Relaxed structures from a DFT study of gaseous La(iPrCp); name: (isopropylcyclopentadienyl)lanthanum

They can include metastable forms and fragments. An ion may have rearranged or come apart. Learned potentials proposed many of the starting structures.

The neutral form of La(iPrCp) (8 C, 11 H and 1 La atoms, singlet), relaxed in ωB97X-D3(BJ):
20
pbc="F F F"
La -1.3 -2.72 -0.077
C -0.471 -0.596 -1.569
C -0.069 -0.266 -0.247
C -0.602 0.897 0.564
C -0.104 2.225 -0.026
C -0.245 0.794 2.048
C 0.952 -1.179 0.12
C 1.185 -2.059 -0.969
C 0.307 -1.695 -2.017
H -1.231 -0.068 -2.149
H -1.705 0.885 0.477
H 0.996 2.28 0.029
H -0.392 2.326 -1.084
H -0.519 3.082 0.528
H 0.846 0.853 2.197
H -0.704 1.618 2.615
H -0.596 -0.156 2.484
H 1.482 -1.195 1.073
H 1.924 -2.861 -0.998
H 0.245 -2.166 -2.999

The cation of La(iPrCp) (8 C, 11 H and 1 La atoms, charge +1, doublet), relaxed in ωB97X-D3(BJ):
20
pbc="F F F"
La -0.152 -2.193 0.987
C -0.874 -1.004 -1.249
C -0.048 -0.098 -0.522
C -0.548 1.071 0.306
C 0.456 2.221 0.388
C -0.92 0.555 1.708
C 1.285 -0.605 -0.551
C 1.271 -1.823 -1.281
C -0.055 -2.069 -1.71
H -1.939 -0.878 -1.454
H -1.474 1.442 -0.163
H 1.379 1.915 0.908
H 0.732 2.566 -0.619
H 0.03 3.073 0.939
H -0.024 0.163 2.245
H -1.313 1.348 2.361
H -1.735 -0.206 1.671
H 2.171 -0.13 -0.129
H 2.143 -2.441 -1.507
H -0.384 -2.907 -2.328

The anion of La(iPrCp) (8 C, 11 H and 1 La atoms, charge -1, doublet), relaxed in ωB97X-D3(BJ):
20
pbc="F F F"
La -3.034 0.013 -0.385
C -0.79 0.741 1.111
C -0.254 0.231 -0.095
C 0.577 -1.024 -0.279
C 0.706 -1.838 1.01
C 1.962 -0.682 -0.847
C -0.636 1.116 -1.14
C -1.397 2.18 -0.574
C -1.496 1.941 0.823
H -0.696 0.283 2.096
H 0.06 -1.659 -1.024
H 1.238 -1.263 1.787
H -0.285 -2.114 1.405
H 1.272 -2.766 0.828
H 2.52 -0.044 -0.14
H 2.554 -1.597 -1.027
H 1.881 -0.134 -1.798
H -0.37 1.007 -2.192
H -1.803 3.037 -1.113
H -2.008 2.57 1.553
